Relaxed point defects in SbLiAl2Te2 (I-4m2)

Each is one defect in a periodic cell, named by the atoms that it adds and removes. Nearby atoms may have rearranged, and its site needn't be the most stable one. Unless it was free, the lattice is the bulk crystal's, which may come from another functional.

Li in place of one Sb atom (Al18Li10Sb8Te18, charge -2), loosely relaxed in r2SCAN+rVV10:
54
Lattice="12.8934 0 0 0 12.8934 0 6.4467 6.4467 9.5405" pbc="T T T"
Sb 12.897 8.829 0.024
Sb 4.367 12.825 0.021
Sb 8.505 12.833 0.016
Sb 4.3 4.23 0.076
Sb 8.556 4.228 0.083
Sb 12.874 4.183 0.226
Al 12.86 12.245 0.52
Al 12.864 6.615 1.52
Al 4.269 2.054 1.622
Al 8.562 2.055 1.629
Al 4.292 6.435 1.571
Al 8.554 6.435 1.58
Al 4.322 10.701 1.592
Al 8.582 10.703 1.583
Al 12.863 1.756 1.696
Te 10.908 10.894 2.722
Te 2.017 10.931 2.762
Te 2.127 6.571 3.119
Te 10.705 6.553 3.132
Te 15.054 2.198 3.229
Te 6.413 6.385 3.166
Te 6.451 10.602 3.181
Te 6.409 14.963 3.191
Te 10.658 15.069 3.236
Li 15.11 8.883 4.647
Li 10.701 8.889 4.662
Li 10.725 12.764 4.703
Li 15.159 12.801 4.714
Li 10.775 4.393 4.782
Li 15.081 4.416 4.772
Li 6.487 12.772 4.82
Li 6.482 4.239 4.873
Li 6.469 8.513 4.946
Te 12.905 8.62 6.37
Te 12.928 12.824 6.406
Te 12.921 17.16 6.426
Te 8.631 12.664 6.49
Te 17.227 12.654 6.503
Te 8.67 17.029 6.457
Te 17.157 17.018 6.453
Te 17.178 8.34 6.664
Te 8.612 8.35 6.666
Al 12.881 6.456 7.938
Al 12.88 10.714 8.01
Al 8.536 14.871 8.004
Al 17.261 14.867 8.007
Al 12.897 14.978 7.969
Al 8.548 10.593 8.122
Al 17.205 10.579 8.131
Al 8.448 6.035 8.361
Al 17.309 6.023 8.352
Li 6.458 8.046 8.373
Sb 10.752 14.995 9.521
Sb 15.038 14.989 9.52

Li in place of one Sb atom (Al18Li10Sb8Te18, charge -4), loosely relaxed in r2SCAN+rVV10:
54
Lattice="12.8934 0 0 0 12.8934 0 6.4467 6.4467 9.5405" pbc="T T T"
Sb 12.909 4.14 0.098
Sb 12.906 8.733 0.102
Al 13.18 1.324 0.836
Al 13.16 11.489 0.876
Al 4.274 2.081 1.518
Al 8.557 2.105 1.546
Al 4.301 6.442 1.519
Al 8.586 6.444 1.536
Al 12.901 6.434 1.465
Al 4.286 10.805 1.515
Al 8.571 10.788 1.526
Li 10.895 12.948 1.612
Te 2.119 2.12 2.98
Te 2.118 10.747 2.97
Te 10.73 10.715 3.011
Te 6.399 2.196 3.081
Te 10.677 2.22 3.071
Te 2.157 6.452 3.097
Te 6.433 6.485 3.114
Te 10.734 6.467 3.097
Te 6.419 10.775 3.079
Li 15.182 12.897 4.643
Li 15.178 4.227 4.726
Li 15.208 8.687 4.748
Li 10.716 12.917 4.693
Li 6.459 4.308 4.846
Li 10.691 4.308 4.81
Li 10.702 8.665 4.804
Li 6.489 12.948 4.76
Li 6.47 8.692 4.856
Te 12.952 8.574 6.396
Te 8.624 12.876 6.444
Te 12.945 12.863 6.358
Te 12.941 17.167 6.398
Te 8.6 8.532 6.505
Te 17.232 12.875 6.463
Te 8.584 17.233 6.524
Te 17.222 17.239 6.547
Te 17.239 8.515 6.553
Al 12.92 6.431 8.023
Al 8.522 10.708 7.977
Al 12.905 10.735 7.96
Al 17.288 10.698 7.998
Al 12.902 15.009 7.951
Al 8.523 15.05 7.982
Al 17.282 15.065 7.993
Al 7.974 6.423 8.408
Al 18.097 6.436 8.426
Sb 10.66 6.439 9.416
Sb 15.199 6.444 9.422
Sb 10.739 10.726 9.505
Sb 15.058 10.734 9.515
Sb 10.744 15.049 9.504
Sb 15.053 15.04 9.51

Li in place of one Sb atom (Al18Li10Sb8Te18, charge +1, atomic moments summing to 0.4 μB), relaxed in r2SCAN+rVV10:
54
Lattice="12.8934 0 0 0 12.8934 0 6.4467 6.4467 9.5405" pbc="T T T"
Sb 8.484 0.066 0.012
Sb 4.289 4.255 0.022
Sb 4.306 12.809 0.036
Sb 12.845 4.374 0.055
Al 13.382 11.133 0.931
Li 10.914 13.053 1.417
Al 4.284 2.1 1.543
Al 12.846 2.181 1.548
Al 4.304 6.424 1.549
Al 8.724 10.71 1.476
Al 8.497 2.265 1.583
Al 8.577 6.502 1.551
Al 12.873 6.556 1.626
Al 4.489 10.665 1.557
Te 11.09 10.763 2.71
Te 2.245 10.825 2.947
Te 2.106 2.157 3.069
Te 2.157 6.496 3.123
Te 6.438 6.477 3.109
Te 10.685 6.574 3.147
Te 6.642 10.715 3.114
Te 6.385 2.158 3.154
Te 10.647 2.233 3.16
Li 15.175 4.337 4.738
Li 14.975 8.715 4.674
Li 10.835 12.786 4.658
Li 15.159 12.903 4.718
Li 6.63 4.355 4.753
Li 10.791 4.451 4.831
Li 6.589 8.584 4.826
Li 6.58 12.879 4.77
Li 10.521 8.706 4.917
Te 12.841 8.605 6.38
Te 4.305 8.704 6.371
Te 8.715 12.628 6.393
Te 12.974 12.84 6.355
Te 4.393 12.91 6.401
Te 13.001 17.154 6.382
Te 8.675 17.047 6.504
Te 4.465 17.244 6.459
Te 8.414 8.239 6.815
Al 16.83 6.539 7.72
Al 12.771 6.431 7.869
Al 8.683 14.818 7.914
Al 12.933 14.98 7.92
Al 12.851 10.747 7.964
Al 17.171 10.824 8.015
Al 17.295 15.027 7.994
Al 8.554 10.58 8.07
Al 8.332 6.011 8.414
Sb 14.997 10.803 9.524
Sb 10.818 14.976 9.502
Sb 15.09 15.035 9.454
Sb 6.575 15.068 9.487

Li in place of one Sb atom (Al18Li10Sb8Te18, charge +3, atomic moments summing to 0.2 μB), relaxed in r2SCAN+rVV10:
54
Lattice="12.8934 0 0 0 12.8934 0 6.4467 6.4467 9.5405" pbc="T T T"
Sb 8.559 12.885 0.034
Sb 4.326 12.884 0.07
Li 11.007 12.903 1.443
Al 4.306 2.208 1.538
Al 8.516 2.222 1.514
Al 4.292 6.45 1.535
Al 8.585 6.45 1.535
Al 12.888 6.456 1.543
Al 8.521 10.669 1.537
Al 4.294 10.682 1.556
Al 12.924 10.481 1.676
Al 12.931 2.581 1.78
Te 2.164 2.141 3.126
Te 6.425 2.17 3.11
Te 10.715 2.17 3.093
Te 2.135 6.462 3.072
Te 6.436 6.48 3.065
Te 10.735 6.459 3.078
Te 2.147 10.808 3.127
Te 6.419 10.789 3.116
Te 10.717 10.756 3.105
Li 6.511 4.377 4.679
Li 6.484 8.609 4.674
Li 15.076 8.585 4.749
Li 10.824 4.377 4.798
Li 15.139 4.37 4.767
Li 10.8 8.566 4.795
Li 6.504 12.937 4.761
Li 10.816 12.922 4.827
Li 15.08 12.929 4.838
Te 4.378 8.562 6.406
Te 8.572 8.568 6.404
Te 12.941 8.554 6.425
Te 4.356 12.859 6.396
Te 8.632 12.851 6.398
Te 12.934 12.861 6.421
Te 8.603 17.119 6.388
Te 4.418 17.153 6.415
Te 12.973 17.155 6.414
Al 9.059 6.397 7.666
Al 16.995 6.41 7.822
Al 12.876 6.409 7.935
Al 17.163 10.728 7.944
Al 8.678 10.732 7.963
Al 12.909 10.72 7.958
Al 8.672 14.978 7.97
Al 12.917 15.007 7.965
Al 17.187 14.994 7.955
Sb 6.467 10.781 9.428
Sb 10.778 10.755 9.521
Sb 15.047 10.768 9.503
Sb 6.476 15.013 9.451
Sb 10.78 15.029 9.52
Sb 15.058 15.017 9.504

Li in place of one Sb atom (Al18Li10Sb8Te18, charge -1, atomic moments summing to 0.4 μB), relaxed in r2SCAN+rVV10:
54
Lattice="12.8934 0 0 0 12.8934 0 6.4467 6.4467 9.5405" pbc="T T T"
Sb 12.901 8.788 0.021
Sb 8.535 12.844 0.026
Sb 4.302 4.235 0.083
Sb 8.554 4.229 0.093
Sb 12.873 4.181 0.247
Al 12.917 12.197 0.741
Al 12.867 6.607 1.546
Al 4.312 10.703 1.534
Al 4.252 2.066 1.621
Al 8.559 2.072 1.646
Al 4.294 6.436 1.58
Al 8.552 6.431 1.591
Al 8.573 10.688 1.551
Al 12.836 1.801 1.766
Te 10.927 10.92 2.672
Te 1.977 10.981 2.7
Te 2.134 6.584 3.131
Te 10.702 6.57 3.142
Te 6.428 10.622 3.147
Te 6.414 6.399 3.171
Te 6.392 14.942 3.181
Te 15.057 2.215 3.251
Te 10.633 15.08 3.28
Li 10.741 8.899 4.643
Li 15.052 8.9 4.61
Li 10.737 12.756 4.714
Li 15.152 12.813 4.723
Li 6.49 4.234 4.82
Li 10.792 4.425 4.789
Li 15.101 4.443 4.788
Li 6.49 12.769 4.822
Li 6.478 8.535 4.917
Te 12.911 8.625 6.376
Te 12.93 12.818 6.406
Te 8.658 16.99 6.436
Te 12.938 17.156 6.427
Te 8.627 12.628 6.48
Te 17.227 12.634 6.498
Te 17.21 17.005 6.469
Te 8.601 8.331 6.671
Te 17.211 8.334 6.673
Al 12.887 6.453 7.922
Al 12.881 10.718 8.02
Al 8.533 14.829 7.997
Al 17.259 14.832 8.02
Al 12.893 14.97 7.964
Al 8.551 10.582 8.141
Al 17.204 10.585 8.155
Al 8.417 6.002 8.27
Al 17.308 6.045 8.272
Li 6.469 8.073 8.401
Sb 10.744 14.978 9.509
Sb 15.032 14.969 9.514
Sb 10.772 19.289 9.533

Li in place of one Sb atom (Al18Li10Sb8Te18, charge -3, atomic moments summing to 0.4 μB), loosely relaxed in r2SCAN+rVV10:
54
Lattice="12.8934 0 0 0 12.8934 0 6.4467 6.4467 9.5405" pbc="T T T"
Sb 4.277 8.574 0.023
Sb 8.601 8.57 0.011
Sb 4.291 12.778 0.026
Sb 8.528 12.795 0.006
Sb 4.293 4.219 0.057
Sb 8.575 4.219 0.061
Sb 12.89 4.16 0.205
Sb 12.896 8.966 0.19
Al 12.812 12.267 0.311
Al 12.873 6.607 1.442
Al 12.859 1.66 1.551
Al 4.257 2.029 1.593
Al 8.574 2.032 1.597
Al 4.277 6.421 1.568
Al 8.573 6.425 1.569
Al 4.281 10.692 1.698
Al 8.603 10.702 1.663
Te 10.794 10.812 2.949
Te 2.108 6.467 3.098
Te 10.731 6.483 3.102
Te 2.159 10.77 3.088
Te 10.684 2.145 3.168
Te 6.419 6.399 3.154
Te 6.454 10.662 3.19
Te 6.41 14.983 3.153
Te 15.023 15.02 3.156
Li 15.037 4.311 4.744
Li 15.143 8.699 4.728
Li 10.713 8.773 4.683
Li 10.715 12.803 4.743
Li 10.784 4.327 4.755
Li 6.507 12.828 4.83
Li 15.211 12.825 4.775
Li 6.476 4.244 4.857
Li 6.489 8.563 4.886
Te 12.907 8.551 6.406
Te 12.941 12.809 6.419
Te 8.671 17.046 6.435
Te 17.136 17.031 6.422
Te 8.628 12.781 6.524
Te 12.902 17.118 6.453
Te 17.183 8.437 6.586
Te 8.654 8.453 6.57
Te 17.267 12.776 6.553
Al 12.851 6.407 7.998
Al 12.885 10.681 8.003
Al 12.884 14.949 8.017
Al 17.232 10.644 8.105
Al 8.545 10.65 8.08
Al 8.473 14.956 8.079
Al 17.314 14.962 8.092
Al 17.307 6.129 8.241
Li 6.464 8.143 8.183
Al 8.388 6.122 8.279

Li in place of one Al atom (Al17Li10Sb9Te18, charge -2), relaxed in r2SCAN+rVV10:
54
Lattice="12.8934 0 0 0 12.8934 0 6.4467 6.4467 9.5405" pbc="T T T"
Sb 12.874 0.163 0.123
Sb 12.878 4.158 0.088
Al 12.871 6.399 1.436
Al 12.87 10.801 1.442
Al 4.268 6.429 1.515
Al 8.581 6.426 1.514
Al 4.27 10.755 1.515
Al 8.582 10.759 1.515
Al 4.225 2.146 1.623
Al 8.602 2.145 1.6
Li 12.882 2.189 1.915
Te 6.419 2.177 3.061
Te 2.107 6.478 3.054
Te 6.42 6.478 3.075
Te 10.73 6.481 3.055
Te 2.11 10.737 3.054
Te 10.728 10.739 3.059
Te 6.421 10.766 3.076
Te 10.552 15.057 3.239
Te 2.271 15.056 3.271
Li 6.497 4.311 4.743
Li 10.748 4.333 4.733
Li 15.078 8.621 4.749
Li 10.761 12.908 4.732
Li 6.502 12.958 4.74
Li 15.136 4.354 4.75
Li 6.476 8.634 4.779
Li 10.752 8.62 4.755
Li 15.128 12.882 4.751
Te 8.61 8.567 6.444
Te 12.906 8.565 6.422
Te 17.201 8.57 6.435
Te 4.346 12.846 6.425
Te 8.633 12.842 6.42
Te 12.927 12.842 6.407
Te 8.624 17.203 6.433
Te 12.928 17.17 6.401
Te 17.237 17.203 6.438
Al 8.588 15.025 7.932
Al 12.896 15.015 7.942
Al 17.202 15.026 7.939
Al 8.487 6.423 8.047
Al 12.877 6.416 7.992
Al 17.276 6.43 8.04
Al 8.498 10.732 8.026
Al 12.877 10.717 7.999
Al 17.268 10.729 8.023
Sb 10.713 6.469 9.531
Sb 15.044 6.465 9.516
Sb 10.706 10.709 9.528
Sb 15.051 10.713 9.515
Sb 6.445 15.046 9.497
Sb 10.742 15.036 9.5
Sb 15.041 15.036 9.504

Li in place of one Al atom (Al17Li10Sb9Te18, charge -1, atomic moments summing to 0.5 μB), relaxed in r2SCAN+rVV10:
54
Lattice="12.8934 0 0 0 12.8934 0 6.4467 6.4467 9.5405" pbc="T T T"
Sb 12.873 4.191 0.006
Sb 12.879 0.181 0.06
Al 4.278 6.43 1.51
Al 8.564 6.425 1.516
Al 12.863 6.385 1.532
Al 4.279 10.754 1.51
Al 8.565 10.754 1.514
Al 12.867 10.828 1.497
Al 4.261 2.142 1.606
Al 8.574 2.135 1.592
Li 12.88 2.143 1.945
Te 6.42 2.166 3.087
Te 2.123 6.475 3.07
Te 6.414 6.465 3.082
Te 10.705 6.47 3.08
Te 2.12 10.782 3.061
Te 6.416 10.767 3.08
Te 10.713 10.778 3.065
Te 2.271 2.231 3.225
Te 10.563 2.209 3.192
Li 6.502 4.314 4.746
Li 10.771 8.637 4.745
Li 15.061 8.639 4.738
Li 6.504 12.938 4.746
Li 10.76 12.947 4.743
Li 10.738 4.331 4.779
Li 15.162 4.37 4.803
Li 6.475 8.633 4.758
Li 15.127 12.926 4.755
Te 17.194 8.541 6.401
Te 8.619 8.552 6.407
Te 12.909 8.562 6.406
Te 4.358 12.833 6.448
Te 8.627 12.84 6.438
Te 12.934 12.853 6.392
Te 12.934 17.168 6.395
Te 4.372 17.173 6.463
Te 8.61 17.18 6.452
Al 12.897 15.016 7.937
Al 8.528 6.427 8.018
Al 12.878 6.415 7.975
Al 17.237 6.424 8.021
Al 8.568 10.69 7.989
Al 12.877 10.718 7.965
Al 17.183 10.669 7.989
Al 8.589 15.013 7.963
Al 17.197 15.007 7.974
Sb 10.725 6.465 9.525
Sb 15.03 6.457 9.515
Sb 10.732 10.709 9.525
Sb 15.018 10.709 9.521
Sb 6.445 15.038 9.539
Sb 10.748 15.034 9.504
Sb 15.032 15.03 9.513

Al in place of one Te atom (Al19Li9Sb9Te17, charge +1), relaxed in r2SCAN+rVV10:
54
Lattice="12.8934 0 0 0 12.8934 0 6.4467 6.4467 9.5405" pbc="T T T"
Sb 8.462 4.297 0.049
Sb 12.877 12.892 0.002
Sb 8.56 12.922 0.068
Sb 8.556 8.756 0.21
Al 4.274 2.19 1.436
Al 4.315 6.412 1.434
Al 12.83 2.173 1.504
Al 12.857 6.446 1.527
Al 4.26 10.687 1.504
Al 12.828 10.746 1.549
Al 8.495 2.159 1.642
Al 8.548 6.494 1.586
Al 8.557 10.882 1.757
Te 2.119 2.289 3.005
Te 2.163 6.422 2.985
Te 6.308 2.19 3.14
Te 10.716 2.231 3.122
Te 6.372 6.477 3.094
Te 10.716 6.463 3.086
Te 2.1 10.635 3.063
Te 6.309 10.832 3.19
Te 10.766 10.815 3.231
Li 2.823 12.919 4.078
Li 15.131 8.51 4.718
Li 6.449 4.363 4.779
Li 10.796 4.375 4.804
Li 15.106 4.384 4.756
Li 6.443 8.633 4.76
Li 10.762 8.591 4.763
Li 10.705 13.004 4.782
Li 6.228 12.98 4.879
Te 12.952 8.295 6.308
Te 8.594 8.544 6.392
Te 8.52 12.885 6.407
Te 12.963 17.121 6.403
Te 8.605 17.17 6.404
Te 17.19 8.575 6.456
Te 17.192 17.207 6.468
Te 16.634 12.922 6.652
Al 13.828 12.769 7.056
Al 12.926 10.482 7.708
Al 8.575 10.7 7.928
Al 12.887 6.302 8.011
Al 8.573 6.417 7.964
Al 17.152 6.451 8.037
Al 8.596 15.048 7.969
Al 13.016 15.044 7.986
Al 17.083 10.632 8.091
Al 17.09 15.189 8.142
Sb 10.807 10.737 9.353
Sb 6.423 10.766 9.485
Sb 6.436 15.04 9.522
Sb 10.788 15.016 9.453
Sb 10.713 19.305 9.524

Al in place of one Te atom (Al19Li9Sb9Te17, charge -3), loosely relaxed in r2SCAN+rVV10:
54
Lattice="12.8934 0 0 0 12.8934 0 6.4467 6.4467 9.5405" pbc="T T T"
Sb 8.53 12.778 0.011
Sb 12.908 4.354 0.06
Sb 4.287 12.755 0.066
Sb 12.866 12.921 0.101
Sb 12.932 8.738 0.163
Al 4.334 6.476 1.409
Al 4.295 2.117 1.474
Al 8.539 2.105 1.489
Al 8.603 6.452 1.476
Al 8.567 10.554 1.508
Al 12.853 2.213 1.618
Al 12.902 6.528 1.617
Al 4.069 10.474 1.576
Al 12.832 10.864 1.825
Te 6.372 10.678 3.042
Te 6.411 2.128 3.1
Te 2.168 2.317 3.072
Te 10.638 2.317 3.091
Te 6.445 6.43 3.069
Te 2.225 6.605 3.067
Te 10.706 6.618 3.119
Te 10.606 10.962 3.269
Te 14.889 11.069 3.486
Li 6.498 12.815 4.686
Li 6.47 4.312 4.763
Li 10.752 4.481 4.81
Li 15.076 4.481 4.786
Li 6.487 8.604 4.751
Li 15.021 8.715 4.868
Li 10.824 8.781 4.875
Li 10.631 13.228 4.919
Li 15.21 13.384 5.037
Al 12.918 12.264 5.609
Te 12.911 17.013 6.343
Te 12.905 8.404 6.517
Te 8.594 8.593 6.498
Te 17.236 8.561 6.49
Te 4.457 12.887 6.531
Te 8.505 12.919 6.531
Te 8.57 17.202 6.497
Te 17.23 17.157 6.489
Al 12.964 14.235 7.219
Al 12.94 10.892 7.717
Al 12.842 6.212 7.944
Al 8.594 6.45 8.077
Al 17.161 6.414 8.06
Al 17.188 10.729 8.056
Al 8.639 10.761 8.053
Al 17.219 15.032 8.132
Al 8.655 15.062 8.122
Sb 14.88 14.927 9.338
Sb 11.012 14.96 9.278
Sb 10.857 10.708 9.471
Sb 14.985 10.705 9.51

Al in place of one Te atom (Al19Li9Sb9Te17, charge -2, atomic moments summing to 0.3 μB), loosely relaxed in r2SCAN+rVV10:
54
Lattice="12.8934 0 0 0 12.8934 0 6.4467 6.4467 9.5405" pbc="T T T"
Sb 12.88 4.339 0.008
Sb 8.549 12.824 0.03
Sb 12.924 8.677 0.084
Sb 4.277 12.813 0.066
Sb 12.869 12.912 0.06
Al 4.269 2.145 1.517
Al 8.534 2.137 1.52
Al 4.295 6.444 1.477
Al 8.574 6.427 1.496
Al 8.544 10.633 1.537
Al 12.851 2.203 1.574
Al 12.883 6.493 1.581
Al 4.181 10.603 1.591
Al 12.865 10.813 1.703
Te 6.398 2.137 3.119
Te 2.128 2.327 3.073
Te 10.667 2.273 3.088
Te 6.426 6.435 3.091
Te 10.7 6.538 3.095
Te 2.166 6.576 3.087
Te 6.398 10.723 3.116
Te 10.652 10.82 3.166
Te 14.976 10.934 3.294
Li 10.73 13.043 4.717
Li 15.284 13.193 4.719
Li 6.471 4.313 4.776
Li 10.779 4.424 4.803
Li 15.042 4.465 4.81
Li 6.475 8.593 4.773
Li 10.812 8.675 4.829
Li 15.002 8.699 4.85
Li 6.519 12.874 4.785
Al 13.071 12.572 5.941
Te 12.898 17.082 6.418
Te 12.886 8.419 6.506
Te 8.604 8.569 6.473
Te 17.207 8.565 6.469
Te 8.651 12.894 6.487
Te 17.272 12.895 6.503
Te 8.596 17.178 6.471
Te 17.211 17.168 6.468
Al 12.914 14.571 7.567
Al 12.863 10.836 7.757
Al 12.848 6.279 7.992
Al 8.592 6.428 8.046
Al 17.159 6.422 8.038
Al 8.623 10.735 8.029
Al 17.146 10.73 8.031
Al 8.651 15.041 8.073
Al 17.196 15.045 8.085
Sb 10.899 15.006 9.442
Sb 14.939 14.982 9.447
Sb 10.808 10.709 9.501
Sb 14.95 10.708 9.501

Te in place of one Sb atom (Al50Li25Sb24Te51, charge +1), relaxed in r2SCAN+rVV10:
150
Lattice="-10.7445 -10.7445 -9.5405 -10.7445 10.7445 -9.5405 10.7445 -10.7445 -9.5405" pbc="T T T"
Te -8.593 -12.872 -25.537
Te -8.593 -8.625 -25.533
Li -8.604 -10.746 -23.822
Li -12.89 -6.457 -23.846
Li -8.603 -6.458 -23.847
Te -6.45 -15.034 -22.194
Te -6.448 -10.74 -22.19
Te -10.749 -6.445 -22.187
Te -6.452 -6.447 -22.194
Al -2.173 -17.167 -20.629
Al -6.452 -12.891 -20.635
Al -2.154 -12.889 -20.628
Al -10.748 -8.59 -20.628
Al -6.451 -8.593 -20.634
Al -2.153 -8.596 -20.629
Al -15.034 -4.301 -20.64
Al -10.747 -4.294 -20.637
Al -6.461 -4.301 -20.641
Al -2.171 -4.316 -20.631
Sb -4.303 -12.891 -19.08
Sb -0.002 -12.897 -19.078
Sb -8.597 -8.597 -19.08
Sb -4.301 -8.6 -19.08
Sb -0.001 -8.596 -19.078
Sb -12.892 -4.303 -19.081
Sb -8.6 -4.301 -19.081
Sb -4.312 -4.314 -19.081
Sb -17.181 -0.003 -19.061
Sb -4.311 -0.002 -19.057
Te -0.002 -0.002 -19.076
Al 0.004 -19.258 -17.489
Al -4.302 -15.033 -17.52
Al 0.002 -15.038 -17.511
Al -8.59 -10.748 -17.533
Al -4.293 -10.747 -17.523
Al 0.003 -10.748 -17.52
Al -12.89 -6.452 -17.526
Al -8.592 -6.451 -17.527
Al -4.299 -6.461 -17.519
Al 0.003 -6.457 -17.511
Al -17.17 -2.172 -17.534
Al -12.89 -2.153 -17.533
Al -8.595 -2.152 -17.533
Al -4.314 -2.173 -17.532
Al 0.002 -2.236 -17.49
Te -2.149 -15.059 -15.971
Te 2.155 -15.059 -15.969
Te -6.445 -10.749 -15.976
Te -2.145 -10.75 -15.97
Te 2.153 -10.749 -15.969
Te -15.034 -6.451 -15.968
Te -6.446 -6.452 -15.968
Te -10.74 -6.447 -15.974
Te -2.147 -6.439 -15.97
Te 2.156 -6.439 -15.97
Te -6.445 -2.152 -15.974
Te -15.038 -2.149 -15.975
Te -10.742 -2.148 -15.981
Te -2.144 -2.129 -15.994
Te -15.039 2.144 -15.976
Te -10.742 2.141 -15.98
Te -6.447 2.142 -15.975
Te -2.143 2.122 -15.993
Li -6.458 -12.89 -14.315
Li -2.154 -12.898 -14.309
Li 2.151 -12.897 -14.308
Li -10.746 -8.603 -14.342
Li -6.459 -8.603 -14.315
Li -2.154 -8.595 -14.31
Li 2.151 -8.594 -14.309
Li -15.044 -4.298 -14.312
Li -10.745 -4.294 -14.318
Li -6.447 -4.3 -14.311
Li -2.145 -4.288 -14.308
Li 2.143 -4.287 -14.309
Li -15.04 0 -14.306
Li -10.746 -0.001 -14.311
Li -6.452 -0.002 -14.306
Li -2.143 -0.001 -14.282
Li -15.045 4.296 -14.311
Li -10.746 4.292 -14.318
Li -6.447 4.295 -14.312
Te -4.317 -12.893 -12.65
Te -0.005 -12.89 -12.651
Te 4.308 -12.892 -12.651
Te -4.316 -8.59 -12.652
Te -0.005 -8.592 -12.652
Te 4.308 -8.589 -12.651
Te -12.894 -4.291 -12.65
Te -8.601 -4.293 -12.651
Te -4.302 -4.292 -12.654
Te -4.305 0.002 -12.651
Te -12.896 4.298 -12.651
Te -8.602 4.296 -12.651
Te -4.303 4.297 -12.654
Te -12.869 -8.592 -12.625
Te -8.626 -8.592 -12.63
Te -0.003 -4.294 -12.649
Te -12.894 0.003 -12.643
Te -8.603 0.003 -12.643
Te -0.004 0.002 -12.638
Al -8.519 -10.741 -11.133
Al -4.295 -10.742 -11.107
Al -0.003 -10.741 -11.099
Al 4.291 -10.742 -11.107
Al 8.513 -10.743 -11.13
Al -8.58 -6.424 -11.088
Al -4.291 -6.44 -11.101
Al -0.003 -6.446 -11.097
Al 4.284 -6.439 -11.101
Al -0.004 -2.152 -11.089
Al -8.596 -2.145 -11.088
Al -4.3 -2.148 -11.095
Al -8.596 2.148 -11.088
Al -4.3 2.15 -11.095
Al -8.579 6.428 -11.091
Sb -10.748 -6.431 -9.562
Sb -10.745 6.429 -9.564
Sb -2.153 -10.746 -9.543
Sb 2.15 -10.745 -9.545
Sb -6.436 -6.433 -9.54
Sb -2.149 -6.446 -9.542
Sb 2.144 -6.446 -9.542
Sb 6.43 -6.435 -9.54
Sb -2.153 -2.153 -9.54
Sb 2.147 -2.153 -9.54
Sb -6.446 -2.147 -9.538
Sb -6.445 2.144 -9.539
Sb -2.153 2.147 -9.54
Sb -6.436 6.429 -9.541
Al -6.427 -8.579 -7.994
Al -2.145 -8.597 -7.993
Al 2.148 -8.597 -7.993
Al 6.43 -8.578 -7.99
Al -6.44 -4.288 -7.978
Al -2.148 -4.3 -7.986
Al 2.151 -4.3 -7.986
Al -6.446 -0.002 -7.982
Al -2.151 -0.003 -7.992
Al -6.438 4.283 -7.978
Te -4.292 -4.302 -6.427
Te 0.003 -4.307 -6.434
Te 4.297 -4.303 -6.428
Te -4.293 -0.002 -6.433
Te 0.003 -0.004 -6.445
Li -4.286 -2.144 -4.773
Li 0 -2.145 -4.803
Li -4.285 2.143 -4.771
Te -2.124 -2.145 -3.088
Te 2.119 -2.145 -3.09
